Relaxed structures: LiAuH2

A uniaxial stress strained LiAuH2 along [0001]. Positive strain is tensile. Indices refer to the conventional cell of the ordered crystal (R-3m). The atoms and the rest of the lattice relaxed, so that the only stress is the imposed one.

LiAuH2 (R-3m), relaxed in r2SCAN (VASP):
{"group": "R-3m", "cell": {"a": 3.205, "c": 14.296}, "sites": [["Au", "3b", 0, 0, 0.5], ["H", "6c", 0, 0, 0.385], ["Li", "3a", 0, 0, 0]]}

LiAuH2 (R-3m), relaxed in WC (GPAW):
{"group": "R-3m", "cell": {"a": 3.161, "c": 14.288}, "sites": [["Au", "3b", 0, 0, 0.5], ["H", "6c", 0, 0, 0.3838], ["Li", "3a", 0, 0, 0]]}

LiAuH2 (R-3m), relaxed in optB88-vdW (SIESTA):
{"group": "R-3m", "cell": {"a": 3.215, "c": 14.307}, "sites": [["Au", "3b", 0, 0, 0.5], ["H", "6c", 0, 0, 0.3838], ["Li", "3a", 0, 0, 0]]}

LiAuH2 (R-3m), -3% uniaxial strain along [0001], relaxed in r2SCAN (VASP):
{"group": "R-3m", "cell": {"a": 3.232, "c": 13.871}, "sites": [["Au", "3b", 0, 0, 0.5], ["H", "6c", 0, 0, 0.382], ["Li", "3a", 0, 0, 0]]}

LiAuH2 (R-3m), -3% uniaxial strain along [0001], relaxed in PBEsol (Quantum ESPRESSO):
{"group": "R-3m", "cell": {"a": 3.156, "c": 13.77}, "sites": [["Au", "3b", 0, 0, 0.5], ["H", "6c", 0, 0, 0.3805], ["Li", "3a", 0, 0, 0]]}

LiAuH2 (R-3m), -3% uniaxial strain along [0001], relaxed in WC (GPAW):
{"group": "R-3m", "cell": {"a": 3.188, "c": 13.857}, "sites": [["Au", "3b", 0, 0, 0.5], ["H", "6c", 0, 0, 0.3806], ["Li", "3a", 0, 0, 0]]}

LiAuH2 (R-3m), -3% uniaxial strain along [0001], relaxed in mBEEF (VASP):
{"group": "R-3m", "cell": {"a": 3.251, "c": 13.746}, "sites": [["Au", "3b", 0, 0, 0.5], ["H", "6c", 0, 0, 0.3822], ["Li", "3a", 0, 0, 0]]}

LiAuH2 (R-3m), -3% uniaxial strain along [0001], relaxed in optB88-vdW (SIESTA):
{"group": "R-3m", "cell": {"a": 3.241, "c": 13.878}, "sites": [["Au", "3b", 0, 0, 0.5], ["H", "6c", 0, 0, 0.3807], ["Li", "3a", 0, 0, 0]]}

LiAuH2 (R-3m), -1.5% uniaxial strain along [0001], relaxed in r2SCAN (VASP):
{"group": "R-3m", "cell": {"a": 3.217, "c": 14.086}, "sites": [["Au", "3b", 0, 0, 0.5], ["H", "6c", 0, 0, 0.3835], ["Li", "3a", 0, 0, 0]]}

LiAuH2 (R-3m), -1.5% uniaxial strain along [0001], relaxed in PBEsol (Quantum ESPRESSO):
{"group": "R-3m", "cell": {"a": 3.143, "c": 13.983}, "sites": [["Au", "3b", 0, 0, 0.5], ["H", "6c", 0, 0, 0.3821], ["Li", "3a", 0, 0, 0]]}

LiAuH2 (R-3m), -1.5% uniaxial strain along [0001], relaxed in WC (GPAW):
{"group": "R-3m", "cell": {"a": 3.174, "c": 14.071}, "sites": [["Au", "3b", 0, 0, 0.5], ["H", "6c", 0, 0, 0.3823], ["Li", "3a", 0, 0, 0]]}

LiAuH2 (R-3m), -1.5% uniaxial strain along [0001], relaxed in mBEEF (VASP):
{"group": "R-3m", "cell": {"a": 3.24, "c": 13.958}, "sites": [["Au", "3b", 0, 0, 0.5], ["H", "6c", 0, 0, 0.3838], ["Li", "3a", 0, 0, 0]]}

LiAuH2 (R-3m), -1.5% uniaxial strain along [0001], relaxed in optB88-vdW (SIESTA):
{"group": "R-3m", "cell": {"a": 3.226, "c": 14.093}, "sites": [["Au", "3b", 0, 0, 0.5], ["H", "6c", 0, 0, 0.3823], ["Li", "3a", 0, 0, 0]]}

LiAuH2 (R-3m), +1.5% uniaxial strain along [0001], relaxed in r2SCAN (VASP):
{"group": "R-3m", "cell": {"a": 3.194, "c": 14.515}, "sites": [["Au", "3b", 0, 0, 0.5], ["H", "6c", 0, 0, 0.3865], ["Li", "3a", 0, 0, 0]]}

LiAuH2 (R-3m), +1.5% uniaxial strain along [0001], relaxed in PBEsol (Quantum ESPRESSO):
{"group": "R-3m", "cell": {"a": 3.121, "c": 14.409}, "sites": [["Au", "3b", 0, 0, 0.5], ["H", "6c", 0, 0, 0.3851], ["Li", "3a", 0, 0, 0]]}

LiAuH2 (R-3m), +1.5% uniaxial strain along [0001], relaxed in WC (GPAW):
{"group": "R-3m", "cell": {"a": 3.15, "c": 14.499}, "sites": [["Au", "3b", 0, 0, 0.5], ["H", "6c", 0, 0, 0.3853], ["Li", "3a", 0, 0, 0]]}

LiAuH2 (R-3m), +1.5% uniaxial strain along [0001], relaxed in mBEEF (VASP):
{"group": "R-3m", "cell": {"a": 3.213, "c": 14.383}, "sites": [["Au", "3b", 0, 0, 0.5], ["H", "6c", 0, 0, 0.3868], ["Li", "3a", 0, 0, 0]]}

LiAuH2 (R-3m), +1.5% uniaxial strain along [0001], relaxed in optB88-vdW (SIESTA):
{"group": "R-3m", "cell": {"a": 3.204, "c": 14.522}, "sites": [["Au", "3b", 0, 0, 0.5], ["H", "6c", 0, 0, 0.3853], ["Li", "3a", 0, 0, 0]]}

LiAuH2 (R-3m), +3% uniaxial strain along [0001], relaxed in r2SCAN (VASP):
{"group": "R-3m", "cell": {"a": 3.185, "c": 14.729}, "sites": [["Au", "3b", 0, 0, 0.5], ["H", "6c", 0, 0, 0.3879], ["Li", "3a", 0, 0, 0]]}

LiAuH2 (R-3m), +3% uniaxial strain along [0001], relaxed in PBEsol (Quantum ESPRESSO):
{"group": "R-3m", "cell": {"a": 3.112, "c": 14.622}, "sites": [["Au", "3b", 0, 0, 0.5], ["H", "6c", 0, 0, 0.3866], ["Li", "3a", 0, 0, 0]]}

LiAuH2 (R-3m), +3% uniaxial strain along [0001], relaxed in WC (GPAW):
{"group": "R-3m", "cell": {"a": 3.14, "c": 14.714}, "sites": [["Au", "3b", 0, 0, 0.5], ["H", "6c", 0, 0, 0.3868], ["Li", "3a", 0, 0, 0]]}

LiAuH2 (R-3m), +3% uniaxial strain along [0001], relaxed in mBEEF (VASP):
{"group": "R-3m", "cell": {"a": 3.203, "c": 14.596}, "sites": [["Au", "3b", 0, 0, 0.5], ["H", "6c", 0, 0, 0.3882], ["Li", "3a", 0, 0, 0]]}

LiAuH2 (R-3m), +3% uniaxial strain along [0001], relaxed in optB88-vdW (SIESTA):
{"group": "R-3m", "cell": {"a": 3.195, "c": 14.736}, "sites": [["Au", "3b", 0, 0, 0.5], ["H", "6c", 0, 0, 0.3867], ["Li", "3a", 0, 0, 0]]}

LiAuH2 (R-3m), +3% uniaxial strain along [0001], other dimensions held, relaxed in r2SCAN (VASP):
{"group": "R-3m", "cell": {"a": 3.205, "c": 14.729}, "sites": [["Au", "3b", 0, 0, 0.5], ["H", "6c", 0, 0, 0.3879], ["Li", "3a", 0, 0, 0]]}

LiAuH2 (R-3m), +3% uniaxial strain along [0001], other dimensions held, relaxed in PBEsol (Quantum ESPRESSO):
{"group": "R-3m", "cell": {"a": 3.132, "c": 14.622}, "sites": [["Au", "3b", 0, 0, 0.5], ["H", "6c", 0, 0, 0.3866], ["Li", "3a", 0, 0, 0]]}

LiAuH2 (R-3m), +3% uniaxial strain along [0001], other dimensions held, relaxed in WC (GPAW):
{"group": "R-3m", "cell": {"a": 3.162, "c": 14.714}, "sites": [["Au", "3b", 0, 0, 0.5], ["H", "6c", 0, 0, 0.3868], ["Li", "3a", 0, 0, 0]]}

LiAuH2 (R-3m), +3% uniaxial strain along [0001], other dimensions held, relaxed in mBEEF (VASP):
{"group": "R-3m", "cell": {"a": 3.221, "c": 14.596}, "sites": [["Au", "3b", 0, 0, 0.5], ["H", "6c", 0, 0, 0.3882], ["Li", "3a", 0, 0, 0]]}

LiAuH2 (R-3m), +3% uniaxial strain along [0001], other dimensions held, relaxed in optB88-vdW (SIESTA):
{"group": "R-3m", "cell": {"a": 3.215, "c": 14.736}, "sites": [["Au", "3b", 0, 0, 0.5], ["H", "6c", 0, 0, 0.3867], ["Li", "3a", 0, 0, 0]]}
